Relaxed structures from a DFT study of a Si vacancy near the interface of SiO2 on the polar faces of 4H-SiC

They can include metastable forms and reference structures, such as a clean host or a free molecule. Learned potentials proposed many of the starting structures, and made any amorphous part.

A periodic cell (C182H16O126Si239, charge -2), relaxed in HSE06:
563
Lattice="10.6704 11.089 0 -11.524 11.089 0 -0.8096 0.6209 25.9901" pbc="T T T"
C 4.111 4.673 0.547
C 3.64 15.718 0.508
C 2.729 18.71 0.636
C -4.944 6.87 0.719
C 3.177 7.638 0.666
C -2.825 9.042 0.718
C -3.552 12.157 0.75
C 4.513 12.727 0.68
C -6.561 12.751 0.671
C 0.576 16.325 0.675
C 1.899 2.378 0.786
C -1.075 3.047 0.813
C 0.99 5.3 0.752
C -1.907 6.067 0.822
C 6.282 6.969 0.845
C 0.183 8.289 0.825
C 8.168 8.904 0.848
C -5.797 9.826 0.793
C 5.282 9.848 0.799
C -8.795 10.545 0.78
C 2.316 10.558 0.782
C -0.669 11.2 0.79
C 10.396 11.164 0.817
C 7.53 12.14 0.756
C 1.484 13.445 0.788
C -1.472 14.116 0.841
C 6.608 14.984 0.803
C -4.375 15.072 0.834
C -0.311 19.312 0.832
Si 2.777 5.872 1.2
Si 3.208 13.985 1.249
Si 2.302 16.932 1.169
Si -0.908 17.464 1.158
Si -6.237 8.093 1.339
Si -4.068 10.348 1.282
Si 7.009 10.302 1.32
Si -7.874 14.009 1.258
Si 5.306 16.221 1.306
Si -5.694 16.291 1.344
Si 0.616 3.577 1.406
Si -2.356 4.316 1.409
Si -3.243 7.327 1.358
Si 4.927 8.122 1.391
Si 1.902 8.817 1.363
Si -1.113 9.503 1.391
Si -7.068 11.055 1.373
Si 4.027 11.052 1.39
Si -10.079 11.735 1.404
Si 1.036 11.744 1.403
Si -4.875 13.333 1.369
Si 6.173 13.266 1.378
Si 0.206 14.648 1.396
Si 1.404 19.867 1.352
Si -1.598 20.51 1.418
Si -0.217 6.584 1.453
Si 9.196 12.44 1.521
Si -1.883 12.46 1.524
Si -2.615 15.541 1.472
C 7.326 7.84 1.664
C 2.748 5.845 3.147
C 2.317 16.93 3.12
C -3.684 18.43 3.096
C -3.226 7.323 3.242
C -6.229 8.077 3.222
C -4.07 10.318 3.201
C 7.023 10.354 3.222
C -7.901 13.993 3.182
C 3.191 13.992 3.178
C -5.795 16.21 3.225
C 5.293 16.208 3.206
C -0.686 17.634 3.19
C 1.462 19.888 3.235
C 0.62 3.61 3.282
C -2.364 4.36 3.28
C -0.224 6.573 3.306
C 4.834 8.082 3.257
C 1.892 8.812 3.253
C -1.105 9.523 3.273
C -7.07 11.038 3.251
C 4.024 11.045 3.267
C -10.061 11.755 3.28
C 1.036 11.758 3.282
C -4.93 13.249 3.253
C 6.16 13.252 3.261
C 0.193 14.697 3.278
C -2.791 15.421 3.334
C -1.54 20.606 3.284
C -1.927 12.472 3.358
C 9.172 12.48 3.354
Si 6.589 8.572 3.711
Si 2.342 4.131 3.831
Si 4.446 6.355 3.837
Si -4.516 8.577 3.834
Si 1.906 15.219 3.821
Si -4.069 16.717 3.811
Si 4.003 17.435 3.819
Si 1.008 18.143 3.788
Si -1.972 18.854 3.803
Si 0.205 1.894 3.929
Si -0.654 4.845 3.901
Si -3.667 5.598 3.857
Si 1.498 7.077 3.861
Si -1.52 7.807 3.894
Si -7.511 9.305 3.859
Si 3.594 9.313 3.885
Si 0.61 10.029 3.891
Si 8.712 10.749 3.909
Si -2.378 10.753 3.907
Si -5.361 11.528 3.86
Si 5.736 11.527 3.88
Si -8.345 12.271 3.861
Si 2.75 12.275 3.868
Si -0.223 12.991 3.929
Si -3.229 13.727 3.909
Si 7.867 13.721 3.901
Si -6.208 14.488 3.852
Si 4.876 14.484 3.851
Si -1.086 15.952 3.885
Si 0.173 21.103 3.878
C 2.339 4.129 5.744
C 4.446 6.349 5.74
C -4.516 8.568 5.737
C 6.574 8.58 5.711
C 1.912 15.218 5.736
C -4.085 16.709 5.725
C 4.016 17.437 5.727
C 1.046 18.16 5.717
C -1.964 18.888 5.726
C 0.195 1.9 5.804
C -0.659 4.852 5.78
C -3.663 5.6 5.751
C 1.488 7.077 5.759
C -1.519 7.809 5.778
C -7.501 9.306 5.757
C 3.593 9.315 5.778
C 0.612 10.033 5.787
C -2.381 10.754 5.79
C 8.714 10.759 5.789
C -5.363 11.508 5.757
C 5.73 11.517 5.77
C -8.346 12.265 5.765
C 2.747 12.269 5.772
C -0.233 12.988 5.806
C -3.236 13.716 5.792
C 7.863 13.725 5.782
C -6.214 14.474 5.753
C 4.879 14.477 5.753
C -1.08 15.939 5.774
C 0.185 21.119 5.774
Si -2.802 15.463 6.349
Si -5.791 16.213 6.346
Si -0.662 17.672 6.341
Si -3.681 18.438 6.332
Si 0.637 3.629 6.381
Si -2.376 4.364 6.373
Si 2.762 5.849 6.384
Si -0.22 6.581 6.372
Si -3.24 7.331 6.36
Si -6.224 8.07 6.362
Si 4.891 8.08 6.356
Si 1.902 8.803 6.395
Si -1.094 9.534 6.402
Si -4.091 10.281 6.393
Si 7 10.269 6.382
Si -7.069 11.026 6.384
Si 4.028 11.033 6.395
Si -10.049 11.754 6.398
Si 1.047 11.762 6.406
Si -1.953 12.487 6.388
Si 9.145 12.482 6.385
Si -4.944 13.229 6.379
Si 6.15 13.231 6.38
Si -7.913 13.985 6.385
Si 3.178 13.989 6.386
Si 0.206 14.724 6.375
Si 5.291 16.207 6.357
Si 2.317 16.941 6.363
Si 1.466 19.879 6.368
Si -1.529 20.608 6.371
C -3.241 7.337 8.238
C -2.8 15.452 8.241
C -5.799 16.206 8.238
C 5.293 16.207 8.243
C -0.648 17.678 8.231
C -3.669 18.429 8.225
C 0.641 3.631 8.261
C -2.371 4.362 8.254
C 2.755 5.845 8.285
C -0.216 6.585 8.251
C -6.217 8.068 8.262
C 4.88 8.07 8.265
C 1.901 8.801 8.288
C -1.091 9.538 8.289
C -4.089 10.283 8.289
C 7.007 10.286 8.286
C -7.068 11.023 8.285
C 4.028 11.027 8.295
C -10.05 11.761 8.291
C 1.047 11.762 8.299
C -1.951 12.481 8.263
C 9.145 12.484 8.259
C -4.95 13.216 8.265
C 6.148 13.222 8.265
C -7.915 13.977 8.287
C 3.181 13.979 8.289
C 0.214 14.72 8.258
C 2.324 16.937 8.271
C 1.474 19.886 8.269
C -1.52 20.622 8.269
Si -1.061 3.107 8.845
Si -1.939 6.119 8.822
Si -1.49 14.201 8.839
Si -4.536 14.952 8.825
Si 6.559 14.951 8.832
Si -2.37 17.212 8.806
Si 1.05 5.349 8.909
Si -4.94 6.836 8.882
Si -7.916 7.569 8.904
Si 3.188 7.57 8.912
Si 0.194 8.304 8.902
Si -2.806 9.05 8.9
Si -5.795 9.787 8.915
Si 5.305 9.787 8.916
Si -8.772 10.521 8.905
Si 2.328 10.527 8.917
Si -0.668 11.27 8.908
Si -3.655 12.01 8.912
Si 7.442 12.008 8.909
Si -6.647 12.743 8.935
Si 4.45 12.745 8.938
Si -9.618 13.491 8.919
Si 1.477 13.495 8.921
Si -7.49 15.702 8.909
Si 3.598 15.704 8.908
Si 0.616 16.442 8.895
Si -5.363 17.927 8.875
Si -0.237 19.391 8.885
Si -3.235 20.138 8.888
Si -1.097 22.352 8.895
C -1.047 3.095 10.708
C -1.938 6.123 10.671
C -1.475 14.184 10.704
C -4.545 14.938 10.68
C 6.552 14.94 10.684
C -2.365 17.212 10.661
C 1.049 5.344 10.82
C -4.935 6.833 10.781
C -7.908 7.57 10.814
C 3.19 7.569 10.822
C 0.191 8.297 10.794
C -2.806 9.047 10.797
C -5.792 9.786 10.823
C 5.306 9.787 10.825
C -8.773 10.525 10.798
C 2.325 10.527 10.808
C -11.769 11.274 10.791
C -0.671 11.276 10.802
C -3.649 12.013 10.825
C 7.448 12.015 10.823
C -9.619 13.5 10.828
C 1.478 13.501 10.83
C -7.488 15.7 10.82
C 3.607 15.701 10.819
C 0.621 16.434 10.811
C -5.362 17.922 10.778
C -0.236 19.386 10.781
C -3.232 20.137 10.789
C -6.649 12.74 10.867
C 4.449 12.742 10.87
Si -2.368 4.356 11.085
Si -2.795 15.447 11.079
Si -1.513 1.426 11.444
Si -5.331 5.095 11.38
Si 2.762 5.845 11.448
Si -0.261 6.562 11.392
Si -3.219 7.301 11.381
Si -9.205 8.8 11.408
Si 1.895 8.801 11.416
Si -1.087 9.544 11.392
Si -4.081 10.282 11.435
Si 7.018 10.281 11.43
Si -10.057 11.765 11.398
Si 1.042 11.767 11.406
Si -1.94 12.517 11.448
Si -4.922 13.256 11.442
Si 6.176 13.256 11.444
Si 0.172 14.714 11.447
Si -5.755 16.185 11.378
Si 2.332 16.935 11.442
Si -0.689 17.652 11.382
Si -3.645 18.39 11.373
Si -1.514 20.632 11.383
Si 0.601 3.622 11.452
Si -6.201 8.062 11.455
Si 4.899 8.062 11.456
Si -7.08 10.999 11.473
Si 4.02 11 11.478
Si -7.927 13.993 11.493
Si 3.17 13.993 11.494
C -2.36 4.339 12.81
C -2.787 15.428 12.804
C -5.282 5.082 13.261
C -0.288 6.531 13.294
C -3.199 7.268 13.278
C -9.222 8.796 13.285
C 1.876 8.796 13.293
C -1.084 9.558 13.263
C -4.08 10.28 13.326
C 7.019 10.28 13.321
C -10.051 11.767 13.258
C 1.047 11.767 13.265
C -5.709 16.171 13.26
C 2.355 16.949 13.35
C -0.715 17.62 13.285
C -3.625 18.358 13.271
C -1.509 20.646 13.255
C -1.517 1.452 13.425
C 0.561 3.626 13.408
C 2.782 5.858 13.355
C -6.181 8.055 13.399
C 4.917 8.055 13.401
C -7.081 10.98 13.399
C 4.02 10.982 13.406
C -1.944 12.542 13.429
C -4.906 13.268 13.377
C 6.192 13.268 13.377
C 0.134 14.716 13.405
C -7.945 14.012 13.458
C 3.153 14.012 13.459
Si -0.907 4.792 13.838
Si -3.462 5.436 13.783
Si -1.504 7.813 13.838
Si -1.334 15.883 13.832
Si -3.888 16.527 13.778
Si -1.93 18.902 13.831
Si -2.744 2.881 13.865
Si -6.545 6.298 13.912
Si 4.554 6.298 13.913
Si 1.419 7.071 13.89
Si 6.663 8.525 13.948
Si -10.482 10.045 13.873
Si 0.616 10.046 13.88
Si -2.371 10.774 13.927
Si 8.728 10.773 13.92
Si -3.171 13.972 13.864
Si 0.99 18.16 13.883
Si 0.221 1.872 13.987
Si 2.244 4.197 14.038
Si -4.436 8.526 13.953
Si -7.545 9.214 14.026
Si 3.555 9.215 14.03
Si -5.357 11.52 13.96
Si 5.746 11.52 13.96
Si -8.367 12.237 13.952
Si 2.732 12.237 13.959
Si -0.204 12.963 13.989
Si -6.178 14.505 13.951
Si 4.92 14.505 13.953
Si 1.817 15.287 14.031
C -2.381 4.405 15.126
C -2.807 15.498 15.121
H 1.259 7.14 15.337
H 0.832 18.229 15.331
O -6.303 6.162 15.542
O 4.793 6.161 15.543
O -1.561 7.937 15.469
O -10.428 10.212 15.519
O 0.668 10.212 15.526
O -1.984 19.028 15.462
O 0.421 1.653 15.649
O -4.108 8.556 15.585
O 6.993 8.557 15.58
O -7.77 8.936 15.646
O -2.365 10.505 15.558
O 8.736 10.507 15.551
O -5.459 11.533 15.578
O 5.662 11.54 15.58
O -8.576 12.118 15.583
O 2.523 12.117 15.591
O -6.013 14.718 15.582
O 5.088 14.719 15.584
O 1.566 15.576 15.649
O 1.99 4.484 15.658
O 3.328 8.939 15.651
O 0 12.744 15.652
Si -2.612 8.994 16.12
Si -3.035 20.085 16.113
H -2.399 4.443 16.211
Si -9.998 11.63 16.208
Si 1.101 11.629 16.217
H -2.825 15.539 16.206
Si -6.338 16.003 16.508
Si 4.76 16.005 16.509
H -0.709 1.752 17.107
Si 2.401 5.135 17.092
O 2.443 6.75 17.083
Si -8.019 8.245 17.106
Si 3.079 8.244 17.109
Si -5.311 11.836 17.142
Si 5.808 11.825 17.147
H -1.133 12.846 17.074
Si 1.974 16.224 17.084
O 2.014 17.839 17.084
O -4.081 12.859 17.334
O 7.033 12.849 17.362
O -7.642 15.661 17.397
O 3.454 15.664 17.394
O -4.826 5.274 17.647
O -5.251 16.365 17.641
O -2.347 8.925 17.687
O 4.469 12.526 17.741
O -6.646 12.551 17.733
O -2.77 20.024 17.679
O -6.564 8.185 17.794
O 4.535 8.181 17.794
O -9.869 11.491 17.808
O 1.225 11.481 17.817
O -5.04 10.405 17.862
O 6.08 10.387 17.85
O -1.512 12.622 17.933
O -1.073 1.537 17.974
O -9.012 9.098 18.058
O 2.086 9.092 18.066
O 1.516 4.598 18.334
O 1.084 15.667 18.312
Si -2.915 13.238 18.385
Si 8.187 13.229 18.427
O -2.381 3.764 18.544
O -2.805 14.861 18.496
Si -5.525 9.069 18.643
Si 5.583 9.06 18.636
O -2.155 6.468 18.736
O -2.568 17.562 18.702
Si -2.706 7.981 18.943
Si -9.615 10.322 18.931
Si 1.489 10.316 18.944
Si -3.127 19.069 18.928
O -4.318 8.076 19.05
O -4.739 19.148 19.035
Si -6.975 13.308 19.132
Si 4.129 13.287 19.133
Si -5.227 5.027 19.24
O 2.565 13.667 19.236
Si -5.639 16.123 19.237
O -8.533 13.702 19.275
O -6.04 14.572 19.397
O 5.049 14.563 19.394
Si -2.408 5.061 19.515
Si -2.818 16.152 19.476
Si 1.47 14.777 19.627
O -0.355 21.112 19.644
Si 1.893 3.723 19.662
H -6.277 5.925 19.708
O 0.084 10.018 19.669
H -6.685 17.022 19.713
O -3.333 12.546 19.785
O 7.766 12.529 19.823
O -6.24 9.555 19.991
O 4.875 9.556 19.983
O -3.893 5.218 20.137
O -4.295 16.307 20.118
O 0.534 3.026 20.195
O -8.581 10.666 20.15
O 2.53 10.653 20.159
O 0.112 14.079 20.161
O -2.466 19.683 20.25
O -2.037 8.595 20.261
O 4.54 12.249 20.289
O -6.559 12.253 20.27
O -1.72 15.925 20.626
O -1.327 4.84 20.685
Si -7.035 10.772 20.672
Si 4.079 10.76 20.683
Si -0.991 9.682 20.831
O 2.052 15.703 20.845
Si -1.411 20.76 20.819
O 2.457 4.659 20.885
Si -0.499 3.595 21.321
O -1.842 10.969 21.316
O 9.277 10.953 21.339
Si 8.27 12.227 21.327
Si -2.836 12.251 21.29
Si -0.915 14.678 21.278
O -1.957 13.543 21.731
O 0.73 17.77 21.722
O -1.523 2.439 21.758
O 1.076 6.69 21.771
O -0.615 20.061 22.038
O -0.221 9.001 22.08
Si 1.69 5.248 22.198
O -6.568 10.699 22.217
O 4.551 10.661 22.223
O -4.168 12.034 22.203
Si 1.287 16.306 22.152
O 6.954 11.984 22.256
O 0.447 4.214 22.5
O 0.034 15.29 22.451
Si -0.161 18.681 22.728
Si 0.238 7.632 22.79
Si -5.468 11.549 23.075
Si 5.662 11.455 23.125
O -1.445 17.787 23.146
O -1.085 6.791 23.245
O 2.578 5.513 23.52
O 2.176 16.527 23.477
O -6.302 12.679 23.836
O 4.824 12.577 23.902
O 1.214 7.916 24.047
O 0.771 18.972 24.019
O -2.224 4.45 24.129
O -2.698 15.642 24.216
O -6.005 6.007 24.327
O -7.146 8.208 24.294
O -4.411 8.265 24.314
O -8.739 10.114 24.347
O 6.188 10.525 24.315
O -4.928 10.668 24.299
O -7.41 14.804 24.255
O 3.781 14.767 24.26
O -1.359 1.999 24.364
O 4.007 8.2 24.392
O 2.384 10.116 24.358
O -2.385 10.415 24.364
O -11.113 11.254 24.369
O 0.006 11.29 24.358
O -8.885 12.665 24.406
O 2.23 12.672 24.395
O -1.773 13.164 24.356
O -6.418 17.098 24.414
O -4.744 19.223 24.368
Si -1.479 5.869 24.509
Si -1.786 16.999 24.52
O -2.829 21.425 24.482
Si 3.292 16.236 24.621
Si -7.817 16.285 24.66
Si -5.772 7.527 24.847
Si -8.651 8.563 24.785
Si 2.487 8.57 24.823
Si -7.437 13.308 24.781
Si 3.689 13.271 24.793
Si -3.776 9.698 24.859
Si -9.61 11.321 24.936
Si 1.509 11.328 24.933
Si -1.462 11.67 24.921
Si 5.396 7.516 24.963
Si 7.325 9.567 24.971
Si 9.618 11.603 24.963
Si -2.298 3.114 25.085
Si -2.716 14.267 25.115
O -0.357 16.588 25.249
O -0.073 5.673 25.327
O -2.534 6.747 25.378
O -4.074 13.271 25.368
O 7.004 13.261 25.367
O -2.445 18.036 25.543
H 1.005 3.008 25.682
H -0.643 8.867 25.721
H -6.638 10.459 25.691
H 4.434 10.488 25.699
H 0.58 14.087 25.686
H 5.831 15.582 25.7
H -5.164 15.701 25.731
H -1.134 20.003 25.73
